Relaxed structures from a DFT study of these cases:
- an O dangling bond (backed by two Hf) near the interface of amorphous HfO2 on monolayer WS2
- an O dangling bond (backed by two Hf) with Cl in place of the O near the interface of amorphous HfO2 on monolayer WS2

They can include metastable forms and reference structures, such as a clean host or a free molecule. Learned potentials proposed many of the starting structures, and made any amorphous part.

A periodic cell (H7Hf46O96S32W16, charge -1), relaxed in HSE06+D3(BJ):
197
Lattice="12.6808 0 0 0 10.9819 0 0 0 19.6542" pbc="T T T"
S 1.275 1.406 1.526
S 4.434 1.411 1.526
S 7.607 1.408 1.513
S 10.792 1.414 1.538
S 2.852 4.144 1.541
S 6.02 4.146 1.516
S 9.207 4.141 1.505
S 12.378 4.14 1.517
S 1.282 6.893 1.505
S 4.43 6.907 1.53
S 7.608 6.898 1.501
S 10.789 6.885 1.489
S 2.869 9.657 1.512
S 6.022 9.653 1.528
S 9.199 9.667 1.527
S 12.383 9.655 1.49
W 9.196 5.979 3.042
W 1.28 8.726 3.048
W 10.803 8.721 3.034
W 2.854 0.494 3.081
W 6.024 0.495 3.075
W 9.191 0.502 3.071
W 12.377 0.482 3.073
W 1.272 3.231 3.09
W 4.444 3.236 3.081
W 7.615 3.241 3.059
W 10.788 3.248 3.078
W 2.858 5.982 3.075
W 6.028 5.983 3.061
W 12.376 5.981 3.053
W 4.444 8.734 3.075
W 7.605 8.724 3.057
S 1.262 1.393 4.629
S 4.442 1.407 4.632
S 7.605 1.417 4.622
S 10.774 1.404 4.622
S 2.865 4.156 4.636
S 6.036 4.16 4.615
S 9.193 4.166 4.614
S 12.371 4.171 4.624
S 1.274 6.902 4.611
S 4.45 6.898 4.619
S 7.617 6.897 4.602
S 10.776 6.895 4.582
S 2.851 9.636 4.619
S 6.034 9.642 4.627
S 9.209 9.617 4.572
S 12.38 9.618 4.59
H 9.035 10.108 6.696
H 11.243 7.431 6.979
O 2.476 2.041 7.244
H 9.005 3.414 7.168
O 11.871 10.657 7.275
O 12.046 2.571 7.351
O 12.116 7.515 7.37
O 9.136 10.784 7.369
H 6.293 5.433 7.471
Hf 10.708 1.197 7.572
O 1.582 4.769 7.641
O 6.729 6.292 7.575
O 3.619 6.616 7.669
O 5.315 3.885 7.826
O 4.29 9.799 7.835
O 8.933 2.812 7.922
O 1.887 9.783 7.967
Hf 3.08 0.524 8.335
O 5.158 1.094 8.274
Hf 3.582 4.727 8.319
Hf 1.029 2.862 8.36
O 10.981 5.005 8.357
Hf 12.633 9.287 8.42
O 7.553 8.977 8.507
Hf 0.079 5.821 8.593
Hf 3.229 8.23 8.644
Hf 6.578 2.596 8.692
Hf 5.964 10.212 8.862
O 1.265 7.527 9.069
O 7.483 0.674 9.266
O 1.042 1.121 9.318
Hf 7.197 7.044 9.289
O 10.693 8.84 9.427
Hf 9.09 10.052 9.43
O 10.453 0.718 9.462
O 9.097 6.429 9.468
O 2.944 3.21 9.615
O 7.476 4.385 9.592
Hf 9.601 4.404 9.643
O 5.287 8.084 9.578
O 0.527 4.256 9.897
O 3.717 5.525 10.202
O 3.159 0.173 10.333
O 0.43 9.715 10.367
O 12.192 6.544 10.477
O 5.943 2.535 10.551
O 11.091 3.192 10.617
O 3.044 8.281 10.753
O 5.783 10.556 10.791
O 8.446 8.534 10.877
O 8.542 2.638 11.038
Hf 10.214 7.347 10.981
O 6.481 6.217 11.103
Hf 1.165 0.529 11.213
Hf 0.863 7.956 11.199
Hf 4.608 6.982 11.307
O 8.87 10.923 11.331
Hf 10.295 1.565 11.356
O 10.256 5.34 11.407
Hf 7.094 1.06 11.454
Hf 2.984 3.973 11.507
Hf 6.849 4.151 11.603
Hf 12.199 4.664 11.672
Hf 4.035 10.197 11.881
O 1.522 5.373 11.989
O 1.818 2.287 12.126
O 12.04 0.767 12.212
O 11.638 8.261 12.153
O 4.91 4.214 12.328
O 5.194 8.595 12.507
O 2.069 10.23 12.496
Hf 8.274 9.291 12.792
O 4.574 0.65 13.033
O 9.29 7.397 13.025
O 1.535 7.867 13.036
O 6.885 2.426 13.068
O 8.192 4.676 13.085
O 3.768 6.521 13.133
O 7.139 10.865 13.19
O 9.812 1.708 13.328
O 12.331 3.564 13.388
O 9.958 9.833 13.556
O 2.814 4.013 13.719
O 12.209 6.139 13.674
Hf 1.799 6.06 14.004
Hf 11.062 7.941 14.11
Hf 11.188 0.371 14.168
Hf 1.353 2.59 14.175
O 6.04 5.946 14.219
Hf 8.556 3.041 14.343
Hf 5.015 7.721 14.35
O 7.171 8.319 14.378
Hf 1.614 9.438 14.4
Hf 5.919 0.902 14.46
Hf 4.666 4.469 14.513
Hf 8.068 6.298 14.454
O 12.272 9.605 14.532
O 1.745 0.532 14.69
O 3.565 9.082 14.846
O 4.805 2.479 15.151
Hf 11.593 4.78 15.222
O 10.027 6.175 15.155
O 0.976 4.547 15.339
O 12.474 1.747 15.376
O 1.335 7.528 15.376
O 10.218 3.264 15.49
O 3.461 5.874 15.479
O 7.542 1.787 15.561
O 7.865 4.556 15.594
O 5.708 10.298 15.652
O 10.217 0.537 15.845
O 10.052 8.695 15.902
O 2.306 2.585 16.135
O 5.24 7.802 16.379
O 12.011 6.48 16.485
O 7.872 7.021 16.458
O 5.256 4.482 16.601
Hf 7.042 8.922 16.573
Hf 1.32 0.707 16.74
O 1.664 9.65 16.652
Hf 3.884 9.485 16.865
Hf 11.252 2.065 17.077
Hf 4.285 2.461 17.123
O 11.891 4.033 17.169
Hf 10.171 7.051 17.191
O 8.119 10.478 17.161
O 3.355 0.515 17.324
Hf 1.264 3.96 17.317
Hf 0.847 7.684 17.27
O 12.106 0.115 17.441
Hf 10.319 10.131 17.368
Hf 7.775 1.518 17.527
Hf 7.439 5.102 17.488
Hf 3.863 5.947 17.461
O 3.09 7.889 17.83
O 5.817 1.484 17.925
O 1.685 5.888 17.871
O 0.602 2.186 18.049
O 11.698 8.432 17.985
O 3.285 3.97 18.102
O 5.64 9.504 18.14
O 9.765 1.252 18.219
O 7.761 3.355 18.226
O 9.194 5.687 18.221
O 9.094 8.538 18.337
H 5.794 10.422 18.41
O 5.753 6.058 18.523
H 5.899 6.826 19.081
H 9.042 8.329 19.269

A periodic cell (H7Hf46O96S32W16, charge +1), relaxed in HSE06+D3(BJ):
197
Lattice="12.6808 0 0 0 10.9819 0 0 0 19.6542" pbc="T T T"
S 1.175 1.445 1.517
S 4.336 1.449 1.518
S 7.508 1.452 1.514
S 10.685 1.452 1.534
S 2.753 4.183 1.533
S 5.922 4.189 1.51
S 9.1 4.185 1.502
S 12.277 4.179 1.513
S 1.182 6.927 1.504
S 4.335 6.939 1.52
S 7.51 6.939 1.495
S 10.688 6.917 1.498
S 2.764 9.69 1.508
S 5.918 9.69 1.523
S 9.08 9.714 1.525
S 12.279 9.69 1.483
W 7.51 3.284 3.049
W 9.088 6.02 3.035
W 12.272 6.017 3.047
W 1.172 8.761 3.038
W 7.502 8.764 3.045
W 10.692 8.767 3.022
W 2.751 0.535 3.068
W 5.921 0.534 3.063
W 9.089 0.542 3.063
W 12.274 0.522 3.057
W 1.171 3.265 3.078
W 4.343 3.276 3.067
W 10.683 3.288 3.063
W 2.76 6.018 3.065
W 5.929 6.025 3.05
W 4.338 8.768 3.062
S 1.165 1.432 4.611
S 4.34 1.446 4.611
S 10.68 1.444 4.604
S 7.504 1.457 4.606
S 2.764 4.188 4.614
S 5.933 4.201 4.598
S 9.092 4.206 4.6
S 12.267 4.201 4.607
S 1.174 6.936 4.594
S 4.351 6.935 4.603
S 7.515 6.939 4.59
S 10.675 6.938 4.569
S 2.749 9.674 4.597
S 5.929 9.68 4.607
S 9.103 9.662 4.561
S 12.271 9.661 4.568
H 9.1 10.085 6.735
O 2.469 2.002 7.184
H 9.075 3.414 7.192
H 11.145 7.407 7.151
O 11.865 10.633 7.233
O 12.072 2.549 7.286
O 12.08 7.499 7.35
O 9.147 10.804 7.365
H 6.328 5.423 7.475
O 6.776 6.282 7.542
Hf 10.731 1.19 7.617
O 1.6 4.762 7.61
O 3.631 6.613 7.635
O 5.333 3.88 7.803
O 4.304 9.794 7.812
O 8.983 2.784 7.918
O 1.896 9.776 7.931
Hf 3.091 0.515 8.323
O 5.172 1.087 8.257
Hf 1.044 2.852 8.331
Hf 3.603 4.725 8.317
O 10.992 4.992 8.337
Hf 12.64 9.274 8.407
O 7.576 8.973 8.498
Hf 0.093 5.808 8.587
Hf 3.239 8.226 8.623
Hf 6.588 2.586 8.699
Hf 5.978 10.203 8.856
O 1.268 7.528 9.034
O 7.5 0.669 9.267
O 1.046 1.117 9.296
Hf 7.221 7.035 9.277
O 10.704 8.822 9.409
Hf 9.106 10.04 9.445
O 10.499 0.686 9.489
O 9.117 6.419 9.464
O 2.954 3.19 9.579
O 7.499 4.367 9.582
Hf 9.621 4.394 9.645
O 5.305 8.073 9.553
O 0.534 4.24 9.866
O 3.74 5.502 10.192
O 3.164 0.158 10.317
O 0.437 9.711 10.345
O 12.217 6.531 10.473
O 5.955 2.53 10.553
O 11.11 3.173 10.609
O 3.055 8.265 10.726
O 5.794 10.544 10.782
O 8.467 8.522 10.875
O 8.557 2.631 11.049
Hf 10.234 7.331 10.983
O 6.499 6.205 11.086
Hf 1.168 0.521 11.2
Hf 0.878 7.957 11.185
Hf 4.625 6.977 11.285
O 8.887 10.914 11.34
Hf 10.311 1.558 11.378
O 10.277 5.325 11.403
Hf 7.106 1.049 11.455
Hf 3.014 3.943 11.5
Hf 6.877 4.146 11.608
Hf 12.224 4.642 11.666
Hf 4.047 10.193 11.873
O 1.546 5.331 11.976
O 1.835 2.272 12.111
O 11.654 8.256 12.148
O 12.054 0.755 12.229
O 4.94 4.194 12.331
O 5.195 8.579 12.501
O 2.075 10.217 12.478
Hf 8.293 9.279 12.792
O 4.59 0.658 13.011
O 9.309 7.386 13.033
O 1.559 7.847 13.016
O 6.91 2.415 13.079
O 8.21 4.672 13.11
O 3.788 6.49 13.112
O 7.145 10.845 13.183
O 9.826 1.701 13.347
O 12.351 3.547 13.386
O 9.964 9.819 13.589
O 2.841 3.988 13.712
O 12.23 6.124 13.671
Hf 1.817 6.038 13.987
Hf 11.091 7.932 14.109
Hf 11.198 0.361 14.189
Hf 1.375 2.572 14.169
O 6.068 5.929 14.235
Hf 5.008 7.684 14.333
Hf 5.933 0.91 14.438
Hf 8.58 3.034 14.362
O 7.183 8.31 14.383
Hf 1.634 9.424 14.384
Hf 4.69 4.45 14.506
Hf 8.095 6.297 14.476
O 12.296 9.601 14.526
O 1.774 0.52 14.688
O 3.59 9.076 14.832
O 4.834 2.473 15.162
Hf 11.62 4.772 15.225
O 10.055 6.181 15.173
O 1.002 4.529 15.335
O 12.498 1.728 15.389
O 1.361 7.511 15.355
O 10.243 3.258 15.505
O 3.493 5.865 15.469
O 7.57 1.76 15.575
O 7.904 4.565 15.627
O 5.717 10.326 15.66
O 10.222 0.535 15.875
O 10.137 8.688 15.946
O 2.341 2.569 16.137
O 5.251 7.79 16.369
O 12.048 6.451 16.501
O 7.925 7.07 16.525
Hf 7.018 8.936 16.521
O 5.285 4.471 16.617
O 1.699 9.635 16.643
Hf 1.352 0.693 16.738
Hf 3.891 9.474 16.855
Hf 11.281 2.058 17.084
Hf 4.321 2.436 17.135
O 11.929 4.013 17.177
Hf 10.229 7.043 17.214
O 3.378 0.501 17.346
Hf 1.3 3.938 17.312
Hf 0.915 7.653 17.263
O 8.158 10.382 17.28
Hf 10.375 10.114 17.394
O 12.144 0.106 17.464
Hf 7.81 1.477 17.532
Hf 7.479 5.09 17.512
Hf 3.903 5.92 17.451
O 3.119 7.873 17.841
O 1.741 5.854 17.887
O 5.854 1.45 17.956
O 11.831 8.391 18.032
O 0.644 2.172 18.07
O 3.328 3.936 18.13
O 5.64 9.487 18.143
O 7.765 3.325 18.245
O 9.24 5.665 18.244
O 9.795 1.252 18.257
H 5.803 10.414 18.383
O 5.782 6.089 18.551
O 9.404 8.554 18.584
H 5.936 6.978 18.881
H 9.982 8.325 19.317

A periodic cell (ClH7Hf46O95S32W16, charge +1, net moment 1 μB), relaxed in r2SCAN+rVV10:
197
Lattice="12.6808 0 0 0 10.9819 0 0 0 19.6542" pbc="T T T"
S 1.338 1.25 1.584
S 4.493 1.252 1.593
S 7.659 1.254 1.571
S 10.849 1.256 1.588
S 2.916 3.99 1.608
S 6.077 3.995 1.578
S 9.255 3.972 1.597
S 12.441 3.99 1.579
S 1.347 6.735 1.58
S 4.489 6.749 1.606
S 7.666 6.742 1.565
S 10.859 6.74 1.573
S 2.931 9.495 1.586
S 6.081 9.49 1.598
S 9.266 9.499 1.59
S 12.447 9.489 1.556
W 9.247 0.345 3.134
W 12.434 0.324 3.138
W 7.664 3.082 3.138
W 10.85 3.092 3.147
W 6.091 5.829 3.138
W 9.256 5.826 3.118
W 12.436 5.826 3.136
W 1.342 8.566 3.133
W 7.666 8.566 3.134
W 10.868 8.567 3.12
W 2.911 0.337 3.159
W 6.082 0.337 3.151
W 1.333 3.073 3.163
W 4.504 3.08 3.159
W 2.921 5.825 3.161
W 4.504 8.573 3.161
S 1.314 1.236 4.708
S 4.501 1.248 4.719
S 7.666 1.256 4.705
S 10.83 1.25 4.688
S 2.926 3.994 4.724
S 6.097 4.005 4.703
S 9.254 4.008 4.699
S 12.429 4.012 4.705
S 1.335 6.743 4.707
S 4.519 6.738 4.711
S 7.683 6.742 4.689
S 10.834 6.736 4.675
S 2.914 9.479 4.712
S 6.099 9.485 4.718
S 9.269 9.467 4.657
S 12.441 9.472 4.678
H 9.026 10.117 6.723
H 11.153 7.461 7.123
O 2.469 2.055 7.199
H 9.028 3.426 7.169
O 12.052 2.597 7.319
O 11.884 10.681 7.264
H 6.277 5.452 7.447
O 12.08 7.542 7.383
O 9.136 10.825 7.367
O 6.679 6.335 7.546
Hf 10.716 1.22 7.585
O 1.582 4.792 7.589
O 3.621 6.664 7.601
O 5.315 3.912 7.774
O 4.299 9.824 7.81
O 8.944 2.83 7.934
O 1.895 9.805 7.958
Hf 3.087 0.548 8.316
O 5.157 1.127 8.253
Hf 1.033 2.883 8.333
Hf 3.587 4.772 8.259
O 11 5.01 8.329
Hf 12.64 9.313 8.419
O 7.552 9.007 8.472
Hf 0.092 5.847 8.56
Hf 3.247 8.251 8.637
Hf 6.575 2.622 8.664
Hf 5.966 10.24 8.849
O 1.288 7.537 9.046
O 7.486 0.715 9.253
O 1.028 1.142 9.289
Hf 7.189 7.074 9.258
O 9.102 6.466 9.41
O 10.684 8.875 9.41
Hf 9.08 10.089 9.425
O 10.473 0.731 9.473
O 2.97 3.229 9.552
O 7.458 4.441 9.551
Hf 9.591 4.431 9.606
O 5.284 8.118 9.574
O 0.591 4.291 9.896
O 3.693 5.596 10.134
O 3.159 0.21 10.316
O 12.166 6.574 10.432
O 0.44 9.725 10.365
O 5.929 2.58 10.524
O 11.109 3.223 10.569
O 3.048 8.316 10.771
O 5.783 10.603 10.783
Hf 10.192 7.382 10.939
O 8.422 8.572 10.853
O 8.541 2.696 11.019
O 6.499 6.265 11.094
Hf 1.153 0.555 11.19
Hf 0.874 7.947 11.173
Hf 10.295 1.611 11.336
Hf 4.612 6.996 11.309
O 8.856 10.967 11.327
Hf 7.082 1.106 11.44
Hf 2.917 4.037 11.416
O 10.234 5.367 11.377
Hf 6.838 4.205 11.553
Hf 12.183 4.712 11.628
O 1.511 5.496 11.94
Hf 4.032 10.217 11.858
O 1.772 2.349 12.071
O 11.626 8.3 12.117
O 12.035 0.802 12.214
O 4.868 4.328 12.256
O 5.246 8.635 12.489
O 2.075 10.295 12.494
Hf 8.254 9.335 12.771
O 4.543 0.67 13.045
O 6.839 2.486 13.046
O 8.184 4.728 13.046
O 9.269 7.433 12.991
O 1.496 7.94 13.032
O 3.757 6.606 13.155
O 7.132 10.919 13.201
O 9.798 1.741 13.313
O 12.289 3.617 13.357
O 9.958 9.874 13.515
O 2.78 4.066 13.649
O 12.186 6.191 13.605
Hf 1.797 6.125 13.978
Hf 11.07 7.984 14.042
Hf 1.32 2.643 14.126
Hf 11.176 0.405 14.15
O 6.019 5.999 14.216
Hf 8.528 3.065 14.286
Hf 5.036 7.804 14.347
Hf 4.628 4.511 14.42
Hf 8.057 6.326 14.407
O 7.199 8.353 14.427
Hf 1.614 9.507 14.38
Hf 5.89 0.934 14.459
O 12.25 9.625 14.57
O 1.702 0.601 14.663
O 3.572 9.164 14.841
O 4.785 2.558 15.139
Hf 11.57 4.837 15.139
O 9.994 6.229 15.129
O 0.95 4.622 15.288
O 12.435 1.818 15.356
O 1.429 7.588 15.371
O 7.512 1.845 15.544
O 10.181 3.339 15.459
O 7.814 4.572 15.534
O 3.429 5.851 15.474
O 5.716 10.335 15.681
O 10.166 0.616 15.818
O 9.873 8.815 15.875
O 2.268 2.651 16.097
O 11.998 6.682 16.307
O 5.253 7.835 16.381
O 7.881 6.953 16.542
O 5.264 4.557 16.6
Hf 7.1 8.936 16.607
O 1.635 9.737 16.639
Hf 1.261 0.787 16.715
Hf 3.906 9.577 16.851
Hf 11.21 2.191 17.038
Hf 4.215 2.503 17.1
O 11.867 4.173 17.103
Hf 10.2 7.231 17.058
Hf 0.836 7.809 17.219
O 8.058 10.589 17.201
O 3.319 0.587 17.304
Hf 1.239 4.051 17.268
Hf 7.091 5.101 17.311
O 12.049 0.216 17.433
Hf 3.78 6.061 17.442
Hf 10.237 10.279 17.36
Hf 7.713 1.619 17.51
O 1.617 5.996 17.835
O 3.066 7.987 17.813
O 5.76 1.556 17.91
O 11.613 8.546 17.906
O 0.55 2.297 18.016
O 3.25 4.06 18.063
O 9.715 1.395 18.196
O 7.618 3.487 18.193
O 5.657 9.485 18.163
O 8.969 8.582 18.268
O 5.63 6.175 18.548
H 5.851 10.371 18.509
Cl 9.504 5.489 18.624
H 5.792 7.048 18.93
H 8.888 8.4 19.209

A periodic cell (ClH7Hf46O95S32W16, charge +2), relaxed in r2SCAN+rVV10:
197
Lattice="12.6808 0 0 0 10.9819 0 0 0 19.6542" pbc="T T T"
S 1.323 1.25 1.594
S 4.477 1.251 1.604
S 7.643 1.254 1.581
S 10.834 1.255 1.596
S 2.901 3.991 1.619
S 6.06 3.996 1.587
S 9.237 3.975 1.606
S 12.426 3.99 1.589
S 1.332 6.734 1.594
S 4.474 6.748 1.615
S 7.651 6.741 1.575
S 10.841 6.739 1.585
S 2.914 9.493 1.6
S 6.062 9.489 1.609
S 9.249 9.498 1.599
S 12.433 9.487 1.567
W 9.232 0.345 3.139
W 12.417 0.324 3.146
W 7.646 3.083 3.145
W 6.075 5.83 3.147
W 9.239 5.827 3.127
W 12.416 5.825 3.145
W 1.326 8.565 3.146
W 7.648 8.566 3.141
W 10.851 8.568 3.128
W 2.894 0.338 3.171
W 6.066 0.336 3.159
W 1.317 3.072 3.173
W 4.487 3.079 3.168
W 10.832 3.092 3.151
W 2.906 5.825 3.173
W 4.486 8.57 3.171
S 1.3 1.238 4.714
S 4.487 1.248 4.725
S 7.653 1.256 4.708
S 10.815 1.251 4.69
S 2.909 3.991 4.729
S 6.081 4.005 4.708
S 9.238 4.008 4.704
S 12.41 4.009 4.709
S 1.317 6.739 4.713
S 4.505 6.737 4.719
S 7.666 6.743 4.695
S 10.818 6.737 4.683
S 2.899 9.478 4.719
S 6.084 9.485 4.723
S 9.252 9.469 4.661
S 12.422 9.474 4.683
H 9.056 10.11 6.74
O 2.465 2.044 7.172
H 9.056 3.428 7.179
H 11.121 7.457 7.185
O 11.88 10.673 7.245
O 12.062 2.59 7.291
H 6.29 5.45 7.449
O 12.065 7.539 7.373
O 9.139 10.838 7.365
O 6.694 6.335 7.531
Hf 10.723 1.22 7.604
O 1.586 4.792 7.573
O 3.623 6.668 7.579
O 5.32 3.912 7.76
O 4.301 9.825 7.801
O 8.964 2.82 7.932
O 1.897 9.805 7.943
O 5.16 1.126 8.242
Hf 3.09 0.545 8.312
Hf 1.036 2.884 8.325
Hf 3.593 4.775 8.252
O 11.003 5.006 8.319
Hf 12.641 9.311 8.415
O 7.559 9.009 8.466
Hf 0.095 5.846 8.555
Hf 3.25 8.251 8.63
Hf 6.578 2.62 8.665
Hf 5.97 10.239 8.846
O 1.288 7.541 9.03
O 7.49 0.717 9.251
O 1.028 1.141 9.277
Hf 7.196 7.076 9.253
O 9.107 6.465 9.407
O 10.686 8.871 9.401
Hf 9.083 10.088 9.431
O 10.493 0.719 9.484
O 2.971 3.223 9.528
O 7.464 4.435 9.542
Hf 9.596 4.43 9.606
O 5.287 8.117 9.564
O 0.594 4.289 9.882
O 3.697 5.593 10.121
O 3.159 0.206 10.307
O 12.171 6.572 10.426
O 0.442 9.724 10.357
O 5.93 2.58 10.521
O 11.116 3.219 10.563
O 3.05 8.31 10.762
O 5.786 10.604 10.778
Hf 10.197 7.379 10.94
O 8.427 8.572 10.85
O 8.545 2.696 11.02
O 6.503 6.264 11.084
Hf 1.153 0.554 11.184
Hf 0.877 7.946 11.168
Hf 10.3 1.612 11.344
Hf 4.616 6.993 11.305
O 8.86 10.968 11.328
Hf 7.085 1.106 11.441
Hf 2.922 4.03 11.408
O 10.24 5.364 11.374
Hf 6.842 4.206 11.549
Hf 12.189 4.709 11.626
O 1.519 5.489 11.93
Hf 4.036 10.218 11.854
O 1.775 2.349 12.059
O 11.631 8.301 12.114
O 12.041 0.8 12.219
O 4.871 4.334 12.247
O 5.249 8.632 12.482
O 2.078 10.295 12.487
Hf 8.262 9.335 12.772
O 4.548 0.671 13.039
O 6.841 2.488 13.045
O 8.186 4.729 13.045
O 9.275 7.432 12.99
O 1.498 7.939 13.027
O 3.763 6.606 13.154
O 7.135 10.917 13.2
O 9.802 1.739 13.318
O 12.292 3.612 13.352
O 9.964 9.871 13.521
O 2.786 4.061 13.64
O 12.189 6.185 13.592
Hf 1.805 6.123 13.971
Hf 11.08 7.981 14.04
Hf 1.325 2.641 14.121
Hf 11.181 0.402 14.156
O 6.023 5.998 14.217
Hf 8.532 3.066 14.286
Hf 5.043 7.806 14.342
Hf 4.633 4.509 14.414
Hf 8.062 6.325 14.405
O 7.205 8.354 14.428
Hf 1.622 9.507 14.375
Hf 5.892 0.935 14.456
O 12.257 9.622 14.575
O 1.707 0.602 14.661
O 3.583 9.172 14.836
O 4.792 2.56 15.14
Hf 11.575 4.837 15.13
O 9.996 6.227 15.129
O 0.954 4.621 15.28
O 12.442 1.819 15.36
O 1.45 7.588 15.365
O 7.516 1.844 15.543
O 10.186 3.338 15.46
O 7.819 4.572 15.538
O 3.432 5.84 15.473
O 5.727 10.343 15.69
O 10.171 0.619 15.827
O 9.869 8.819 15.886
O 2.275 2.653 16.096
O 12.003 6.702 16.282
O 5.26 7.837 16.379
O 5.267 4.556 16.607
O 7.887 6.952 16.55
Hf 7.11 8.941 16.603
O 1.645 9.739 16.636
Hf 1.268 0.789 16.714
Hf 3.914 9.579 16.848
Hf 11.218 2.197 17.038
Hf 4.219 2.507 17.101
O 11.871 4.183 17.1
Hf 10.205 7.231 17.054
Hf 0.843 7.813 17.209
O 8.065 10.592 17.22
O 3.328 0.59 17.308
Hf 1.244 4.056 17.261
Hf 7.089 5.105 17.31
O 12.057 0.219 17.442
Hf 3.783 6.062 17.438
Hf 10.247 10.28 17.366
Hf 7.723 1.623 17.506
O 1.618 6.001 17.834
O 3.074 7.989 17.817
O 5.771 1.568 17.921
O 11.622 8.541 17.912
O 0.555 2.305 18.018
O 3.253 4.062 18.07
O 9.722 1.403 18.207
O 7.624 3.494 18.206
O 5.666 9.481 18.169
O 8.981 8.582 18.28
H 5.865 10.372 18.503
Cl 9.514 5.498 18.648
O 5.63 6.191 18.558
H 5.788 7.092 18.872
H 8.897 8.355 19.21

A periodic cell (ClH7Hf46O95S32W16), relaxed in r2SCAN+rVV10:
197
Lattice="12.6808 0 0 0 10.9819 0 0 0 19.6542" pbc="T T T"
S 7.639 6.764 1.549
S 12.414 9.517 1.543
S 1.305 1.276 1.572
S 4.462 1.277 1.575
S 7.631 1.277 1.559
S 10.82 1.281 1.584
S 2.882 4.012 1.588
S 6.049 4.014 1.563
S 9.227 3.989 1.59
S 12.408 4.013 1.568
S 1.312 6.76 1.559
S 4.456 6.775 1.584
S 10.829 6.763 1.56
S 2.899 9.522 1.564
S 6.052 9.516 1.58
S 9.235 9.525 1.578
W 12.407 0.348 3.131
W 2.882 0.361 3.143
W 6.052 0.36 3.138
W 9.216 0.369 3.13
W 4.473 3.104 3.143
W 7.634 3.102 3.132
W 10.822 3.114 3.147
W 2.889 5.849 3.141
W 9.226 5.848 3.11
W 12.41 5.85 3.125
W 6.059 5.851 3.121
W 1.312 8.593 3.115
W 4.474 8.601 3.141
W 7.635 8.588 3.121
W 10.837 8.59 3.109
W 1.302 3.099 3.152
S 9.235 9.485 4.649
S 1.286 1.259 4.702
S 4.469 1.273 4.708
S 7.63 1.278 4.702
S 10.8 1.271 4.69
S 2.898 4.024 4.714
S 6.062 4.03 4.693
S 9.222 4.031 4.697
S 12.404 4.04 4.702
S 1.309 6.77 4.696
S 4.485 6.764 4.694
S 7.648 6.764 4.677
S 10.805 6.76 4.667
S 2.884 9.504 4.699
S 6.065 9.507 4.707
S 12.415 9.491 4.67
H 9.004 10.124 6.703
H 11.221 7.461 7.022
O 2.483 2.066 7.223
H 9.008 3.42 7.157
O 12.049 2.601 7.346
O 11.899 10.691 7.282
H 6.274 5.447 7.441
O 12.112 7.542 7.385
O 9.144 10.806 7.37
Hf 10.714 1.22 7.559
O 1.587 4.79 7.606
O 6.673 6.327 7.564
O 3.63 6.655 7.627
O 5.321 3.905 7.789
O 4.305 9.821 7.818
O 8.934 2.837 7.933
O 1.903 9.803 7.973
Hf 3.095 0.549 8.319
O 5.165 1.123 8.263
Hf 1.037 2.881 8.341
Hf 3.59 4.762 8.264
O 11.009 5.011 8.338
Hf 12.648 9.314 8.418
O 7.557 8.999 8.478
Hf 0.1 5.847 8.562
Hf 3.253 8.249 8.642
Hf 6.585 2.62 8.661
Hf 5.974 10.236 8.85
O 1.298 7.533 9.062
O 7.493 0.708 9.255
O 1.04 1.139 9.298
Hf 7.194 7.068 9.263
O 9.108 6.462 9.414
O 10.695 8.873 9.418
Hf 9.089 10.084 9.417
O 10.462 0.74 9.458
O 2.978 3.227 9.572
O 7.466 4.44 9.56
Hf 9.599 4.427 9.604
O 5.292 8.116 9.583
O 0.596 4.289 9.906
O 3.704 5.589 10.148
O 3.169 0.209 10.323
O 12.174 6.571 10.439
O 0.446 9.724 10.369
O 5.941 2.574 10.527
O 11.115 3.221 10.574
O 3.057 8.317 10.776
O 5.791 10.597 10.785
Hf 10.2 7.378 10.938
O 8.43 8.566 10.855
O 8.55 2.689 11.017
O 6.506 6.26 11.104
Hf 1.166 0.552 11.192
Hf 0.879 7.948 11.176
Hf 10.303 1.603 11.326
Hf 4.621 6.995 11.309
O 8.864 10.959 11.325
Hf 7.094 1.099 11.436
Hf 2.93 4.035 11.426
O 10.241 5.364 11.379
Hf 6.847 4.198 11.556
Hf 12.19 4.709 11.63
Hf 4.04 10.213 11.86
O 1.517 5.488 11.95
O 1.784 2.342 12.081
O 11.633 8.296 12.12
O 12.042 0.799 12.208
O 4.88 4.31 12.267
O 5.254 8.631 12.495
O 2.083 10.286 12.497
Hf 8.26 9.328 12.77
O 6.852 2.477 13.046
O 8.195 4.72 13.046
O 9.277 7.427 12.992
O 1.508 7.932 13.034
O 4.548 0.663 13.051
O 3.766 6.596 13.153
O 7.14 10.912 13.199
O 9.806 1.736 13.306
O 12.299 3.615 13.361
O 9.964 9.87 13.51
O 12.196 6.19 13.617
O 2.79 4.061 13.66
Hf 1.805 6.119 13.983
Hf 11.073 7.981 14.043
Hf 11.184 0.401 14.143
Hf 1.329 2.638 14.13
O 6.03 5.993 14.213
Hf 8.538 3.056 14.286
Hf 5.043 7.795 14.349
Hf 4.639 4.506 14.426
Hf 8.068 6.32 14.409
O 7.207 8.345 14.427
Hf 1.62 9.498 14.383
Hf 5.901 0.925 14.461
O 12.258 9.623 14.561
O 1.713 0.592 14.663
O 3.574 9.149 14.843
O 4.794 2.549 15.138
Hf 11.58 4.83 15.147
O 10.007 6.224 15.13
O 12.443 1.808 15.35
O 0.961 4.614 15.294
O 1.419 7.581 15.374
O 7.523 1.836 15.545
O 10.191 3.33 15.457
O 7.824 4.565 15.53
O 3.442 5.857 15.474
O 5.72 10.321 15.669
O 10.175 0.606 15.808
O 9.898 8.8 15.864
O 2.275 2.641 16.096
O 12.01 6.651 16.337
O 5.258 7.826 16.381
O 7.889 6.947 16.536
O 5.276 4.552 16.59
Hf 7.1 8.922 16.612
O 1.64 9.727 16.639
Hf 1.269 0.776 16.714
Hf 3.912 9.567 16.852
Hf 11.219 2.176 17.037
Hf 4.224 2.49 17.099
O 11.878 4.153 17.105
Hf 10.214 7.222 17.064
Hf 0.846 7.797 17.229
O 8.068 10.574 17.18
O 3.326 0.577 17.297
Hf 1.249 4.039 17.274
Hf 7.106 5.091 17.312
O 12.056 0.204 17.422
Hf 3.791 6.052 17.447
Hf 10.246 10.267 17.352
Hf 7.72 1.602 17.513
O 1.633 5.983 17.834
O 3.069 7.977 17.806
O 5.766 1.536 17.896
O 11.624 8.543 17.898
O 0.559 2.281 18.011
O 3.263 4.049 18.052
O 9.722 1.377 18.183
O 7.625 3.469 18.179
O 5.659 9.485 18.152
O 8.982 8.574 18.261
O 5.641 6.144 18.537
H 5.845 10.366 18.515
Cl 9.509 5.463 18.594
H 5.806 6.952 19.038
H 8.908 8.44 19.212
